Relaxed point defects in Ag2In2SF6 (Fd-3m)

Each is one defect in a periodic cell, named by the atoms that it adds and removes. Nearby atoms may have rearranged, and its site needn't be the most stable one. Unless it was free, the lattice is the bulk crystal's, which may come from another functional.

One F vacancy (Ag16F47In16S8, charge -1), loosely relaxed in r2SCAN:
87
Lattice="0 0 11.2476 0 -11.2476 0 11.2476 0 0" pbc="T T T"
Ag 0.009 -11.242 0.003
In 8.424 -8.442 0.003
Ag 5.637 -5.624 0.009
In 2.845 -2.796 0.007
Ag 8.408 -2.767 0.006
In 5.418 -10.899 0.352
F 9.863 -7.037 0.596
F 4.149 -1.368 0.706
S 1.435 -9.843 1.403
F 9.125 -9.838 1.405
F 7.056 -7.788 1.412
F 1.39 -6.239 1.41
F 3.465 -4.222 1.406
S 7.044 -4.221 1.403
F 10.597 -4.219 1.405
F 1.388 -2.203 1.396
F 7.067 -0.65 1.393
F 4.147 -7.075 2.102
F 9.865 -1.401 2.214
In 5.412 -8.795 2.453
In 8.429 -11.238 2.805
Ag 0.006 -8.444 2.803
Ag 8.401 -5.675 2.805
In 2.844 -5.648 2.805
In 0.005 -2.827 2.825
Ag 5.642 -2.811 2.799
Ag 2.833 -0.007 2.823
F 1.425 -4.234 3.422
F 7.064 -9.827 3.457
F 6.005 -7.191 4.054
F 9.865 -10.647 4.214
F 4.149 -9.146 4.175
F 2.168 -7.021 4.23
S 9.844 -7.033 4.213
F 4.197 -4.967 4.246
F 9.855 -3.439 4.245
F 0.67 -1.413 4.223
S 4.246 -1.415 4.224
F 7.807 -1.411 4.226
F 7.082 -4.273 4.942
F 1.391 -9.835 5.009
In 5.679 -5.724 5.522
Ag 5.635 -11.236 5.621
In 2.847 -8.445 5.604
Ag 8.4 -8.442 5.57
Ag 0.011 -5.629 5.618
Ag 2.862 -2.836 5.639
In 8.411 -2.817 5.63
In 0.007 -0.013 5.638
F 4.201 -7.003 6.282
F 9.858 -1.435 6.25
F 3.464 -9.845 7.031
S 7.041 -9.842 7.026
F 10.597 -9.843 7.028
F 1.424 -7.826 7.014
F 7.084 -6.303 6.971
S 1.417 -4.218 7.027
F 5.219 -4.221 7.027
F 9.074 -4.215 7.028
F 1.426 -0.614 7.043
F 7.081 -2.131 7.086
F 9.855 -7.003 7.805
F 4.196 -1.435 7.775
In 0.003 -8.423 8.42
Ag 5.641 -8.447 8.436
Ag 2.861 -5.606 8.41
In 8.414 -5.614 8.426
Ag 0.007 -2.807 8.439
In 2.843 -11.243 8.459
Ag 8.406 -11.24 8.479
In 5.674 -2.717 8.529
F 1.384 -9.852 9.047
F 7.083 -4.159 9.113
F 9.863 -9.035 9.846
F 0.668 -7.022 9.832
S 4.246 -7.02 9.83
F 7.809 -7.021 9.828
F 9.855 -4.994 9.814
F 4.2 -3.474 9.813
F 2.168 -1.427 9.826
S 9.841 -1.4 9.846
F 4.135 -10.536 9.894
F 5.999 -1.241 9.995
F 7.059 -9.854 10.595
F 1.423 -4.206 10.634
Ag 2.831 -8.421 11.238
In 0.003 -5.611 11.234

One S vacancy (Ag16F48In16S7, charge +2), relaxed in r2SCAN:
87
Lattice="0 0 11.2476 0 -11.2476 0 11.2476 0 0" pbc="T T T"
In 5.587 -11.228 0.02
In 8.473 -8.46 0.018
In 0.025 -5.661 0.014
Ag 8.361 -2.891 0.001
In 2.793 -2.782 0.018
F 9.956 -7.143 0.719
F 4.105 -1.297 0.731
F 4.777 -9.842 1.404
F 9.287 -9.843 1.407
F 7.026 -7.871 1.4
F 1.405 -6.458 1.407
F 3.376 -4.22 1.41
S 7.025 -4.229 1.419
F 10.689 -4.223 1.403
F 1.406 -1.985 1.405
F 7.029 -0.579 1.404
F 4.103 -7.142 2.088
F 9.948 -1.305 2.077
In 8.472 -11.233 2.789
In 5.587 -8.457 2.793
In 2.787 -5.659 2.798
Ag 8.363 -5.556 2.847
Ag 5.687 -2.881 2.831
In 0.018 -2.781 2.793
Ag 10.92 -8.13 3.112
Ag 3.154 -0.359 3.145
F 7.027 -9.848 3.379
F 1.407 -4.215 3.393
F 9.953 -10.53 4.108
F 4.11 -9.171 4.11
F 2.077 -7.143 4.109
F 0.732 -1.298 4.104
F 6.171 -7.052 4.189
F 4.183 -5.07 4.198
F 9.871 -3.365 4.197
F 7.888 -1.382 4.194
S 9.579 -6.769 4.485
S 4.511 -1.699 4.523
F 1.405 -9.844 4.793
F 7.032 -4.22 5.001
In 0.023 -11.234 5.59
In 2.792 -8.457 5.587
In 5.62 -5.622 5.625
In 8.438 -2.812 5.628
Ag 8.365 -8.408 5.698
Ag 11.219 -5.554 5.698
Ag 2.817 -2.882 5.696
Ag 5.696 -0.009 5.696
F 4.19 -7.057 6.172
F 9.874 -1.385 6.182
F 10.693 -9.851 7.038
F 3.381 -9.849 7.023
S 7.038 -9.841 7.032
F 1.417 -7.862 7.035
F 7.033 -6.25 7.025
S 1.395 -4.219 7.032
F 4.989 -4.219 7.032
F 9.071 -4.223 7.028
F 7.031 -2.187 7.033
F 1.41 -0.59 7.026
F 9.874 -7.054 7.888
F 4.191 -1.386 7.885
Ag 5.69 -8.427 8.368
Ag 2.819 -5.556 8.364
In 8.436 -5.626 8.436
Ag 11.23 -2.879 8.378
In 5.624 -2.815 8.437
Ag 8.371 -0.014 8.372
In 2.792 -11.234 8.466
In 0.026 -8.453 8.469
F 7.033 -4.218 9.064
F 1.405 -9.849 9.266
S 4.513 -6.731 9.542
S 9.538 -1.704 9.562
F 9.957 -9.164 9.95
F 0.744 -7.141 9.949
F 7.884 -7.06 9.866
F 9.872 -5.077 9.865
F 4.193 -3.365 9.87
F 6.17 -1.38 9.868
F 2.08 -1.305 9.945
F 4.104 -10.519 9.951
F 7.034 -9.847 10.671
F 1.412 -4.223 10.665
Ag 3.167 -8.09 10.912
Ag 10.918 -0.337 10.888
Ag 5.691 -5.56 11.239

One In vacancy (Ag16F48In15S8, charge -3), loosely relaxed in r2SCAN:
87
Lattice="0 0 11.2476 0 -11.2476 0 11.2476 0 0" pbc="T T T"
Ag 2.826 -8.422 0.023
In 8.441 -8.44 0.001
In 0 -5.624 0
In 5.624 -0.001 -0.001
F 9.896 -7.079 0.647
F 4.171 -1.357 0.645
F 9.096 -9.86 1.389
S 1.403 -9.843 1.402
F 5.079 -9.825 1.423
F 7.016 -7.84 1.353
F 1.427 -6.169 1.42
F 3.412 -4.228 1.355
S 7.031 -4.22 1.388
F 10.59 -4.174 1.357
F 1.385 -2.161 1.386
F 7.078 -0.647 1.355
F 4.147 -7.1 2.119
F 9.859 -1.389 2.16
Ag 2.825 -11.223 2.823
Ag 0.027 -8.419 2.827
In 11.247 -2.809 2.808
In 8.441 0 2.809
In 5.64 -8.373 2.873
In 2.874 -5.606 2.872
Ag 8.297 -5.626 2.947
Ag 5.624 -2.959 2.958
F 7.019 -9.89 3.407
F 1.353 -4.232 3.406
F 4.148 -9.127 4.148
F 2.122 -7.102 4.145
F 6.416 -7.094 4.148
F 9.893 -10.599 4.172
S 9.857 -7.028 4.218
F 4.15 -4.831 4.155
F 9.893 -3.408 4.232
F 0.656 -1.356 4.171
S 4.217 -1.388 4.216
F 7.835 -1.356 4.229
F 7.094 -4.151 4.832
F 1.426 -9.825 5.078
In 2.874 -8.375 5.641
Ag 8.297 -8.3 5.62
Ag 0 -5.624 5.622
Ag 2.951 -2.947 5.623
In 8.374 -2.873 5.607
In 0 0 5.623
Ag 5.624 0 5.622
F 9.824 -1.424 6.168
F 4.151 -7.093 6.413
F 3.413 -9.891 7.02
S 7.031 -9.859 7.027
F 1.353 -7.842 7.014
S 1.393 -4.219 7.026
F 10.592 -9.892 7.075
F 7.097 -6.417 7.093
F 4.834 -4.154 7.094
F 9.127 -4.149 7.1
F 7.102 -2.121 7.102
F 1.356 -0.648 7.074
F 9.893 -7.017 7.839
F 4.229 -1.358 7.839
Ag 5.625 -8.289 8.288
Ag 2.95 -5.623 8.299
In 0 -8.439 8.439
In 8.374 -5.642 8.375
In 5.607 -2.875 8.374
Ag 11.221 -2.83 8.417
In 2.808 -0.001 8.439
Ag 8.422 -0.025 8.421
F 1.388 -9.86 9.087
F 7.101 -4.148 9.127
F 9.822 -5.079 9.826
F 6.168 -1.424 9.823
S 9.845 -1.405 9.841
F 4.17 -10.601 9.893
F 9.862 -9.088 9.861
F 0.657 -7.073 9.889
S 4.217 -7.029 9.857
F 7.837 -7.021 9.891
F 4.229 -3.409 9.891
F 2.151 -1.39 9.858
F 7.077 -9.893 10.6
F 1.351 -4.169 10.6
Ag 5.624 -5.624 11.246
In 2.807 -2.808 11.246
Ag 8.422 -2.826 11.222
Ag -0.001 -0.001 11.246

One In vacancy (Ag16F48In15S8, charge -2, atomic moments summing to 0.8 μB), loosely relaxed in r2SCAN:
87
Lattice="0 0 11.2476 0 -11.2476 0 11.2476 0 0" pbc="T T T"
In 8.45 -8.45 0.001
Ag 2.817 -8.418 0.018
In 0 -5.624 -0.001
In 5.624 0 -0.001
F 9.899 -7.078 0.654
F 4.166 -1.35 0.651
F 9.119 -9.852 1.397
S 1.406 -9.844 1.402
F 5.069 -9.832 1.414
F 7.034 -7.835 1.356
F 1.415 -6.196 1.414
F 3.401 -4.216 1.354
S 7.021 -4.223 1.383
F 10.574 -4.189 1.367
F 1.382 -2.147 1.387
F 7.082 -0.651 1.352
F 4.158 -7.085 2.115
F 9.859 -1.39 2.148
Ag 2.816 -11.231 2.828
In 8.448 -11.245 2.8
Ag 0.022 -8.422 2.827
In 11.244 -2.804 2.801
In 5.631 -8.391 2.853
In 2.854 -5.611 2.855
Ag 8.274 -5.626 2.961
Ag 5.624 -2.966 2.961
F 7.036 -9.885 3.412
F 1.349 -4.221 3.414
F 6.472 -7.131 4.117
F 4.096 -4.771 4.139
F 9.893 -10.59 4.177
F 4.154 -9.13 4.155
F 2.119 -7.091 4.156
S 9.855 -7.02 4.226
F 9.896 -3.417 4.222
F 0.666 -1.369 4.184
S 4.227 -1.386 4.22
F 7.843 -1.352 4.218
F 7.145 -4.138 4.772
F 1.418 -9.834 5.05
In 2.857 -8.392 5.635
Ag 8.278 -8.284 5.623
Ag 0 -5.624 5.623
Ag 2.971 -2.964 5.622
In 8.391 -2.856 5.611
In 0 -0.001 5.624
Ag 5.623 0 5.622
F 9.83 -1.415 6.195
F 4.101 -7.11 6.476
F 3.404 -9.894 7.029
S 7.021 -9.862 7.024
F 1.352 -7.831 7.025
S 1.394 -4.229 7.019
F 10.583 -9.88 7.063
F 7.152 -6.476 7.107
F 9.128 -4.157 7.09
F 4.775 -4.118 7.13
F 7.092 -2.119 7.091
F 1.355 -0.659 7.071
F 9.899 -7.027 7.832
F 4.211 -1.363 7.835
Ag 5.625 -8.284 8.282
Ag 2.972 -5.624 8.284
In 0.004 -8.444 8.446
In 8.394 -5.637 8.392
In 5.615 -2.857 8.395
Ag 11.226 -2.829 8.418
In 2.8 -0.002 8.447
Ag 8.432 -0.018 8.416
F 1.389 -9.858 9.099
F 7.089 -4.163 9.131
F 9.833 -5.052 9.832
F 6.18 -1.416 9.832
S 9.841 -1.404 9.841
F 4.168 -10.597 9.894
F 9.866 -9.1 9.859
F 0.674 -7.06 9.88
S 4.227 -7.027 9.861
F 7.847 -7.033 9.892
F 4.213 -3.413 9.891
F 2.129 -1.395 9.85
F 7.083 -9.897 10.594
F 1.349 -4.17 10.592
Ag 5.624 -5.625 11.245
In 2.798 -2.797 11.246
Ag 8.431 -2.83 11.227
Ag 11.246 0 11.246

One interstitial F atom (Ag16F49In16S8, charge +1), loosely relaxed in r2SCAN:
89
Lattice="0 0 11.2476 0 -11.2476 0 11.2476 0 0" pbc="T T T"
In 5.603 -11.214 0.015
In 8.494 -8.461 0.023
In 0.081 -5.679 0.012
In 2.822 -2.796 0.047
Ag 8.456 -2.829 0.04
Ag 11.148 -0.124 0.044
F 2.157 -9.174 0.711
F 9.955 -7.114 0.679
F 4.153 -1.321 0.68
F 9.086 -9.887 1.441
F 4.824 -9.835 1.404
F 7.046 -7.84 1.395
F 1.494 -6.422 1.379
F 10.702 -4.293 1.425
F 3.46 -4.232 1.428
F 1.384 -2.178 1.439
F 6.977 -0.611 1.436
S 7.105 -4.173 1.514
S 1.156 -10.115 1.677
F 4.2 -7.075 2.095
F 9.845 -1.427 2.208
In 5.616 -8.451 2.787
In 2.828 -5.663 2.816
Ag 8.462 -5.652 2.842
In 11.231 -2.867 2.843
In 8.404 -0.043 2.845
Ag 11.163 -8.469 2.92
Ag 5.624 -2.824 2.851
Ag 2.782 -0.128 2.938
F 6.985 -9.878 3.421
F 1.417 -4.265 3.433
F 4.165 -9.115 4.137
F 9.86 -10.653 4.212
F 2.162 -7.104 4.18
F 6.274 -7.063 4.193
F 4.237 -5.061 4.219
F 9.831 -3.483 4.242
F 0.592 -1.405 4.21
F 7.774 -1.439 4.245
S 9.825 -7.03 4.273
S 4.237 -1.466 4.277
F 1.395 -9.878 4.986
F 7.058 -4.244 4.968
In 2.829 -8.486 5.61
Ag 8.463 -8.48 5.633
Ag 0.006 -5.654 5.636
In 5.666 -5.653 5.627
Ag 2.806 -2.836 5.644
Ag 5.621 -0.039 5.636
In 8.43 -2.839 5.653
In 11.235 -0.03 5.667
F 4.253 -7.084 6.177
F 9.833 -1.426 6.286
S 7.108 -9.951 6.977
F 3.465 -9.864 7.048
F 7.149 -6.244 6.97
S 1.346 -4.191 6.995
F 5.092 -4.168 6.979
F 9.14 -4.228 7.038
F 10.7 -9.857 7.089
F 1.489 -7.841 7.072
F 7.05 -2.154 7.052
F 1.415 -0.618 7.073
F 9.92 -7.053 7.861
F 4.225 -1.408 7.878
Ag 5.808 -8.429 8.283
Ag 2.878 -5.481 8.29
In 8.492 -5.633 8.444
In 0.078 -8.449 8.481
Ag 0.006 -2.83 8.458
In 5.66 -2.814 8.464
In 2.821 0 8.479
Ag 8.457 -0.032 8.462
F 7.148 -4.156 9.051
F 1.487 -9.813 9.23
S 4.756 -6.543 9.352
S 9.818 -1.47 9.835
F 4.186 -10.514 9.892
F 9.951 -9.111 9.916
F 0.802 -7.092 9.899
F 7.905 -7.051 9.863
F 9.923 -5.061 9.864
F 4.247 -3.369 9.896
F 2.147 -1.366 9.915
F 6.25 -1.375 9.874
F 7.042 -9.829 10.651
Ag 3.416 -7.843 10.71
F 1.491 -4.268 10.655
Ag 5.806 -5.47 11.237

One interstitial F atom (Ag16F49In16S8, charge -1), loosely relaxed in r2SCAN:
89
Lattice="0 0 11.2476 0 -11.2476 0 11.2476 0 0" pbc="T T T"
In 5.631 -11.208 0.017
In 8.417 -8.394 0.019
In 0.041 -5.618 0.017
In 2.857 -2.834 0.021
F 9.859 -7.014 0.635
F 4.241 -1.395 0.638
S 1.4 -9.849 1.338
F 5.111 -9.772 1.418
F 9.083 -9.827 1.381
F 7.023 -7.707 1.411
F 1.477 -6.14 1.417
F 3.543 -4.227 1.415
S 7.056 -4.194 1.379
F 10.591 -4.184 1.373
F 1.422 -2.17 1.38
F 7.072 -0.653 1.365
F 3.746 -7.503 2.066
F 9.86 -1.392 2.249
Ag 2.841 -11.193 2.768
In 8.42 -11.21 2.807
Ag 0.053 -8.409 2.771
Ag 8.462 -5.609 2.797
In 0.043 -2.829 2.808
Ag 5.639 -2.786 2.797
In 5.585 -8.239 2.853
In 3.008 -5.668 2.854
F 5.24 -6.012 3.198
F 7.019 -9.772 3.325
F 1.479 -4.23 3.328
F 9.84 -10.601 4.216
F 4.211 -9.093 4.225
F 2.148 -7.04 4.229
S 9.897 -7.001 4.191
F 9.861 -3.446 4.203
F 0.662 -1.406 4.215
F 7.791 -1.393 4.2
S 4.246 -1.347 4.19
F 6.373 -7.501 4.689
F 3.747 -4.878 4.688
F 7.025 -4.223 4.899
F 1.403 -9.845 5.005
In 5.584 -5.664 5.425
Ag 5.667 -11.196 5.598
In 2.82 -8.432 5.621
Ag 8.533 -8.442 5.628
Ag 0.054 -5.582 5.597
In 8.419 -2.83 5.583
Ag 2.811 -2.714 5.628
In 11.244 -0.005 5.617
F 9.832 -1.419 6.207
F 4.211 -7.036 6.282
F 3.442 -9.845 7.038
S 7.096 -9.85 7.037
F 1.4 -7.817 7.03
F 7.016 -6.14 6.961
F 5.11 -4.229 6.958
F 9.083 -4.194 7.016
S 1.401 -4.15 7.035
F 7.057 -2.168 7.016
F 1.388 -0.615 7.049
F 10.625 -9.863 7.051
F 9.836 -7.027 7.786
F 4.22 -1.406 7.789
Ag 5.664 -8.41 8.383
In 11.241 -8.427 8.44
Ag 2.84 -5.581 8.381
In 8.416 -5.619 8.398
In 5.629 -2.828 8.394
In 2.817 -0.004 8.444
Ag 11.234 -2.804 8.451
Ag 8.444 -0.016 8.452
F 1.385 -9.858 9.052
F 7.068 -4.178 9.088
F 4.218 -10.598 9.848
F 0.659 -7.022 9.838
S 4.243 -7.002 9.785
F 7.789 -7.012 9.828
F 9.857 -5.061 9.826
F 4.239 -3.449 9.829
F 6.186 -1.388 9.824
S 9.839 -1.409 9.844
F 9.829 -9.016 9.855
F 2.23 -1.42 9.857
F 7.055 -9.826 10.605
F 1.42 -4.191 10.606
Ag 2.807 -8.441 11.149
Ag 5.636 -5.61 11.221
Ag 8.447 -2.802 11.237
Ag 11.233 -0.016 11.238

One interstitial S atom (Ag16F48In16S9, charge -1, atomic moments summing to 0.8 μB), relaxed in r2SCAN:
89
Lattice="0 0 11.2476 0 -11.2476 0 11.2476 0 0" pbc="T T T"
Ag 2.836 -8.417 0.026
In 8.458 -8.419 0.005
In 0.033 -5.593 0.015
Ag 8.435 -2.797 0.03
In 2.728 -2.9 0.126
F 4.241 -1.359 0.526
F 9.845 -7.015 0.61
F 3.36 -4.937 0.674
F 0.738 -2.178 0.734
S 1.458 -9.882 1.423
F 9.115 -9.854 1.38
F 5.016 -9.809 1.391
F 7.034 -7.762 1.386
F 1.318 -6.445 1.393
F 10.451 -4.267 1.371
F 7.048 -0.613 1.392
S 6.973 -4.149 1.452
F 4.204 -6.999 2.244
F 9.877 -1.423 2.253
S 2.705 -2.964 2.629
In 2.735 -5.469 2.713
In 0.172 -2.88 2.726
Ag 0.035 -8.435 2.799
In 5.622 -8.392 2.804
Ag 8.429 -5.576 2.805
In 8.472 -0.016 2.802
Ag 2.901 -11.21 2.893
Ag 5.587 -2.711 2.893
F 7.058 -9.817 3.379
F 0.761 -4.85 3.47
F 2.265 -7.016 4.168
S 9.821 -7.039 4.177
F 4.247 -5.067 4.25
F 9.869 -3.349 4.18
F 0.574 -1.366 4.242
F 9.797 -10.566 4.26
F 4.291 -9.075 4.266
F 6.325 -7.057 4.251
F 7.769 -1.354 4.253
S 4.407 -1.166 4.446
F 1.394 -9.804 4.996
F 7.047 -4.208 4.992
In 11.238 -11.23 5.627
In 2.823 -8.398 5.595
Ag 8.492 -8.381 5.625
In 5.641 -5.63 5.626
Ag 11.241 -5.634 5.628
In 8.472 -2.802 5.595
Ag 2.902 -2.716 5.651
Ag 5.804 -11.05 5.804
F 4.277 -7.071 6.298
F 9.799 -1.348 6.295
F 3.395 -9.829 7.026
F 10.655 -9.812 7.042
F 1.41 -7.759 7.007
F 7.065 -6.223 7.03
S 1.454 -4.18 6.974
F 5.022 -4.215 7.045
F 9.119 -4.226 6.999
F 7.062 -2.218 7.04
F 1.399 -0.609 7.045
S 7.198 -9.688 7.159
F 9.884 -7.002 7.808
F 4.289 -1.345 7.783
In 0.043 -8.411 8.445
Ag 2.834 -5.582 8.43
In 8.464 -5.599 8.435
Ag 0.031 -2.803 8.418
Ag 8.488 -11.222 8.469
Ag 5.642 -8.403 8.452
In 5.625 -2.801 8.463
In 2.822 -0.015 8.457
F 1.417 -9.843 9.091
F 7.045 -4.213 9.087
F 4.271 -10.555 9.785
F 9.878 -9.043 9.849
F 0.664 -7.017 9.84
S 4.224 -7.045 9.805
F 7.825 -7.016 9.834
F 9.846 -4.988 9.842
F 2.257 -1.446 9.831
F 6.325 -1.352 9.795
S 9.819 -1.422 9.811
F 4.203 -3.369 9.851
F 1.327 -4.236 10.394
F 7.057 -9.821 10.626
Ag 0 -11.228 11.217
In 5.637 -11.228 11.224
Ag 5.642 -5.609 11.238

One interstitial Ag atom (Ag17F48In16S8, charge +1), loosely relaxed in r2SCAN:
89
Lattice="0 0 11.2476 0 -11.2476 0 11.2476 0 0" pbc="T T T"
Ag 2.832 -8.415 0.032
In 8.391 -8.392 0.044
In 2.857 -2.856 0.044
F 9.793 -6.961 0.637
F 4.293 -1.457 0.636
S 7.26 -3.995 1.177
F 4.938 -9.905 1.406
F 9.071 -9.804 1.419
F 1.343 -6.298 1.412
F 10.638 -4.192 1.381
F 1.446 -2.187 1.421
F 7.059 -0.608 1.378
S 1.441 -9.81 1.458
F 6.952 -7.852 1.485
F 3.399 -4.295 1.486
F 9.85 -1.4 2.117
F 4.141 -7.105 2.313
Ag 5.89 -5.363 2.553
Ag 8.64 -5.515 2.702
Ag 5.738 -2.614 2.696
In 8.47 -11.244 2.8
Ag 11.225 -8.439 2.831
In 0.005 -2.779 2.803
Ag 2.811 -0.025 2.828
In 5.554 -8.589 2.878
In 2.662 -5.691 2.882
F 7.032 -9.901 3.485
F 1.343 -4.22 3.49
F 9.792 -3.447 4.148
F 7.792 -1.454 4.147
F 9.837 -10.628 4.231
S 9.809 -7.011 4.203
F 0.63 -1.406 4.229
S 4.238 -1.442 4.197
F 4.152 -9.154 4.285
F 2.093 -7.098 4.284
F 6.124 -7.102 4.29
F 4.142 -5.124 4.298
F 1.36 -9.881 5.005
F 6.949 -4.298 5.042
Ag 8.404 -8.415 5.605
Ag 11.226 -5.639 5.628
In 8.389 -2.857 5.58
Ag 2.834 -2.843 5.602
Ag 5.608 -0.025 5.624
In 2.751 -8.499 5.685
In 11.212 -0.034 5.66
In 5.554 -5.694 5.78
F 9.795 -1.453 6.209
F 4.152 -7.101 6.344
S 6.979 -9.811 6.996
F 10.586 -9.839 7.029
S 1.441 -4.266 6.996
F 9.068 -4.231 6.992
F 7.01 -2.187 6.989
F 1.41 -0.652 7.026
F 3.438 -9.884 7.071
F 1.362 -7.817 7.068
F 7.031 -6.302 7.093
F 4.937 -4.222 7.097
F 9.84 -7.04 7.817
F 4.206 -1.41 7.814
Ag 8.441 -11.17 8.357
In 8.47 -5.612 8.434
Ag 0.078 -2.807 8.36
In 5.635 -2.779 8.434
In 11.215 -8.468 8.47
Ag 5.606 -8.441 8.46
Ag 2.809 -5.64 8.459
In 2.78 -0.034 8.469
F 7.059 -4.19 9.042
F 1.413 -9.836 9.087
S 10.033 -1.212 9.652
F 4.206 -10.627 9.846
F 0.631 -7.041 9.846
F 9.851 -4.929 9.837
F 6.331 -1.398 9.833
F 9.796 -9.02 9.887
S 4.234 -7.011 9.876
F 7.792 -6.961 9.889
F 4.294 -3.447 9.894
F 2.223 -1.452 9.886
F 7.01 -9.8 10.624
F 1.446 -4.234 10.624
Ag 8.663 -2.591 11.025
Ag 5.734 -5.515 11.05
Ag 0.082 -11.17 11.242
In 5.636 -11.246 11.215
In 0.005 -5.615 11.217

One interstitial In atom (Ag16F48In17S8, charge +3), loosely relaxed in r2SCAN:
89
Lattice="0 0 11.2476 0 -11.2476 0 11.2476 0 0" pbc="T T T"
In 8.419 -8.458 0.003
Ag 2.809 -8.427 0.015
Ag 5.54 -5.512 0.012
Ag 8.443 -2.819 0.021
In 11.182 -5.694 0.124
F 4.177 -1.384 0.394
F 9.79 -7.08 0.726
F 4.96 -9.887 1.436
F 9.061 -9.872 1.399
S 1.409 -9.84 1.403
F 7.007 -7.814 1.4
F 3.499 -4.265 1.426
S 7.025 -4.203 1.423
F 1.351 -2.119 1.426
F 6.956 -0.64 1.45
F 1.308 -6.348 1.567
F 10.526 -4.335 1.582
In 3.338 -2.276 2.057
F 4.194 -7.079 2.175
F 9.769 -1.434 2.179
In 8.411 -11.236 2.812
Ag 11.22 -8.491 2.823
In 5.631 -8.448 2.806
In 2.814 -5.679 2.811
Ag 8.372 -5.647 2.833
In 11.183 -2.806 2.805
Ag 2.818 -11.008 2.948
Ag 5.849 -2.791 2.962
F 1.7 -3.917 3.346
F 6.968 -9.892 3.498
F 4.149 -9.091 4.176
S 9.776 -7.092 4.18
F 4.194 -4.944 4.238
F 7.763 -1.468 4.188
F 0.683 -1.413 4.217
F 9.804 -10.692 4.261
F 6.16 -7.057 4.264
F 2.128 -6.917 4.333
F 9.953 -3.482 4.338
S 4.239 -1.365 4.253
F 1.457 -9.866 4.96
F 6.983 -4.152 4.974
In 2.804 -8.41 5.627
Ag 11.134 -5.737 5.634
In 5.617 -5.604 5.643
In 8.46 -2.82 5.633
In 0.017 0.001 5.628
Ag 5.733 -11.14 5.655
Ag 8.432 -8.441 5.654
Ag 2.824 -2.798 5.673
F 4.149 -6.956 6.318
F 9.919 -1.469 6.306
F 3.51 -9.867 6.936
F 10.71 -9.821 7.03
F 7.061 -6.176 7.019
S 1.381 -4.253 7.016
F 4.955 -4.173 7.035
F 7.006 -2.132 6.954
F 1.47 -0.66 6.997
S 7.09 -9.792 7.123
F 1.46 -7.745 7.093
F 9.136 -4.178 7.087
F 9.908 -6.977 7.801
F 4.141 -1.499 7.774
Ag 2.813 -5.855 8.319
Ag 11.025 -2.82 8.311
In 2.861 -11.177 8.418
In 5.707 -2.772 8.442
Ag 8.496 -11.237 8.468
In 0.004 -8.426 8.478
Ag 5.641 -8.38 8.465
In 8.453 -5.637 8.472
F 1.463 -9.79 9.073
F 7.089 -4.184 9.079
In 2.208 -3.43 9.3
F 2.187 -1.392 9.746
F 4.302 -10.525 9.752
F 4.236 -3.405 9.783
F 6.361 -1.345 9.795
F 9.87 -9.071 9.879
F 0.642 -6.983 9.868
S 4.213 -7.009 9.877
F 7.797 -7.029 9.862
F 9.885 -5.003 9.873
S 9.862 -1.428 9.87
F 7.03 -9.837 10.587
F 1.364 -4.236 10.993
In 5.633 -11.225 11.208
Ag 0.107 -0.09 11.246

One interstitial In atom (Ag16F48In17S8, charge +1), loosely relaxed in r2SCAN:
89
Lattice="0 0 11.2476 0 -11.2476 0 11.2476 0 0" pbc="T T T"
Ag 2.758 -8.478 0.026
In 11.121 -5.75 0.025
Ag 8.395 -2.86 0.016
In 5.54 -0.087 0.035
F 4.092 -1.56 0.476
F 9.72 -7.132 0.693
F 3.264 -4.48 1.027
F 1.17 -2.357 1.013
S 1.393 -9.923 1.429
F 8.994 -9.88 1.368
F 6.949 -7.838 1.368
F 1.303 -6.378 1.399
F 10.512 -4.324 1.411
S 6.961 -4.236 1.421
F 4.945 -9.953 1.5
F 6.93 -0.676 1.495
F 4.185 -7.096 2.145
F 9.79 -1.411 2.126
In 2.772 -5.672 2.705
In 11.217 -2.826 2.686
In 8.424 -11.241 2.813
In 5.612 -8.457 2.82
Ag 11.236 -8.467 2.783
Ag 8.407 -5.628 2.791
In 3.322 -2.337 2.771
Ag 2.899 -10.914 3.062
Ag 5.994 -2.731 3.062
F 1.288 -4.33 3.377
F 7.022 -9.847 3.493
F 4.221 -5.004 4.102
F 0.651 -1.397 4.096
F 9.85 -10.612 4.196
F 4.168 -9.001 4.25
F 2.141 -7.016 4.174
F 6.245 -7.045 4.212
S 9.876 -6.992 4.158
F 9.884 -3.441 4.169
F 7.902 -1.442 4.239
S 4.571 -1.075 4.556
F 1.474 -9.804 4.971
F 7.095 -4.175 4.979
In 0.054 -11.244 5.548
Ag 8.529 -8.329 5.629
Ag 0.038 -5.581 5.558
In 5.634 -5.578 5.553
In 2.774 -8.303 5.675
In 8.58 -2.844 5.664
Ag 2.975 -2.653 5.722
Ag 5.957 -10.938 5.932
F 4.203 -6.918 6.254
F 9.951 -1.407 6.264
S 1.476 -4.152 6.914
F 5.059 -4.092 6.905
F 1.526 -0.596 6.909
F 10.667 -9.881 6.979
F 3.488 -9.727 7.028
F 6.975 -6.214 7.006
F 9.13 -4.279 7.046
F 7.138 -2.115 6.991
F 1.335 -7.753 7.056
S 7.287 -9.568 7.303
F 9.849 -7.013 7.786
F 4.279 -1.333 7.798
In 2.844 -11.169 8.39
In 11.18 -8.481 8.427
In 8.394 -5.669 8.423
Ag 2.787 -5.596 8.368
Ag 0.02 -2.846 8.371
In 5.71 -2.75 8.372
Ag 5.603 -8.33 8.538
Ag 8.523 -0.013 8.531
F 1.369 -9.862 9.047
F 7.047 -4.195 9.026
F 4.241 -3.486 9.656
F 2.124 -1.414 9.659
S 9.853 -1.52 9.848
F 4.187 -10.609 9.874
F 9.798 -9.106 9.855
F 0.55 -7.139 9.881
S 4.092 -7.011 9.859
F 7.739 -7.029 9.859
F 9.741 -5.065 9.878
F 6.285 -1.407 9.854
F 1.208 -4.418 10.389
F 6.925 -9.922 10.653
In 2.648 -2.999 10.889
In 8.334 -8.5 11.203
Ag 5.554 -5.635 11.242
Ag 11.233 -0.063 11.238
